Relaxed structures: LaAlO3/AgTaO3 on LSAT(001)

Each layer is strained to the substrate's lattice, and an alloy is one ordered cell. In a superlattice, the layers' middles were held while the interfaces relaxed.

A superlattice of the two layers (Ag11Al13La13O72Ta11), relaxed in r2SCAN:
120
Lattice="5.463 0 0 0 5.463 0 0 0 46.1313" pbc="T T T"
O 4.085 1.422 0.112
Al 2.711 2.745 0.081
O 4.051 4.113 0.11
Ta 5.454 0.018 0.186
Ag 5.461 2.72 1.928
Ag 2.771 5.42 1.936
O 2.473 2.766 1.965
O 0.301 0.03 2.051
O 3.857 1.104 3.779
O 4.351 3.845 3.781
Ta 2.724 2.725 3.882
Ta 0.002 5.456 4.066
O 1.11 1.602 4.16
O 1.611 4.337 4.166
Ag 2.709 0.063 5.954
O 2.952 2.671 5.961
Ag 5.426 2.756 5.953
O 5.205 5.4 5.984
O 1.106 1.624 7.787
O 1.626 4.356 7.787
Ta 0 0 7.947
Ta 2.732 2.732 7.947
O 3.837 1.107 8.108
O 4.357 3.839 8.108
O 0.217 0.049 9.934
Ag 0.004 2.682 9.934
O 2.515 2.78 9.934
Ag 2.728 5.413 9.934
O 3.837 1.107 11.761
O 4.357 3.839 11.761
Ta 0 0 11.921
Ta 2.732 2.732 11.921
O 1.106 1.624 12.082
O 1.626 4.356 12.082
Ag 2.735 0.05 13.908
O 2.948 2.683 13.908
Ag 5.459 2.781 13.908
O 5.246 5.414 13.908
O 1.105 1.626 15.718
O 1.624 4.356 15.757
Ta 5.461 0.004 15.886
Ta 2.734 2.73 15.887
O 3.833 1.104 16.038
O 4.357 3.84 16.072
O 0.201 0.107 17.877
Ag 0.033 2.68 17.886
O 2.514 2.736 17.878
Ag 2.731 5.419 17.86
O 4.391 3.811 19.677
O 3.795 1.036 19.814
Ta 2.751 2.735 19.87
Ta 0.006 5.461 19.868
O 1.681 4.384 20.007
O 1.156 1.582 20.095
O 2.941 2.768 21.811
O 5.289 5.386 21.81
La 2.742 0.02 22.079
Ag 0.005 2.739 22.066
O 1.407 1.329 23.609
Al 2.729 2.742 23.749
O 1.396 4.125 23.657
Al 0.006 5.458 23.749
O 4.072 1.341 23.867
O 4.05 4.148 23.905
La 0 2.731 25.541
O 0.202 0.027 25.607
La 2.717 0.007 25.648
O 2.524 2.706 25.608
O 4.101 1.369 27.332
O 4.108 4.09 27.31
Al 5.458 0.004 27.467
Al 2.739 2.731 27.468
O 1.368 1.367 27.632
O 1.374 4.105 27.61
La 2.734 0 29.333
O 2.959 2.741 29.333
La 5.461 2.735 29.309
O 5.235 5.455 29.333
O 1.365 1.366 31.031
O 1.366 4.098 31.031
Al 0 0 31.192
Al 2.732 2.732 31.192
O 4.097 1.365 31.353
O 4.098 4.097 31.353
O 0.233 0 33.06
La 2.73 0 33.06
La 0.002 2.731 33.06
O 2.499 2.732 33.06
O 4.097 1.365 34.766
O 4.098 4.097 34.766
Al 0 0 34.927
Al 2.732 2.732 34.927
O 1.365 1.366 35.088
O 1.366 4.098 35.088
La 2.733 0 36.794
O 5.23 0 36.794
O 2.964 2.731 36.794
La 5.461 2.732 36.794
O 1.368 1.366 38.502
O 1.362 4.097 38.502
Al 0 0.003 38.653
Al 2.73 2.735 38.657
O 4.099 1.373 38.822
O 4.093 4.104 38.822
O 0.231 0.008 40.517
La 2.729 0.006 40.514
La 0.001 2.737 40.515
O 2.496 2.739 40.526
O 4.089 1.366 42.224
O 4.103 4.102 42.225
Al 5.462 0.01 42.364
Al 2.726 2.741 42.393
O 1.353 1.381 42.549
O 1.366 4.117 42.548
La 2.73 0.01 44.243
O 5.229 0.015 44.236
La 5.438 2.743 44.242
O 2.97 2.746 44.258
O 1.388 1.391 45.895
O 1.363 4.085 45.895
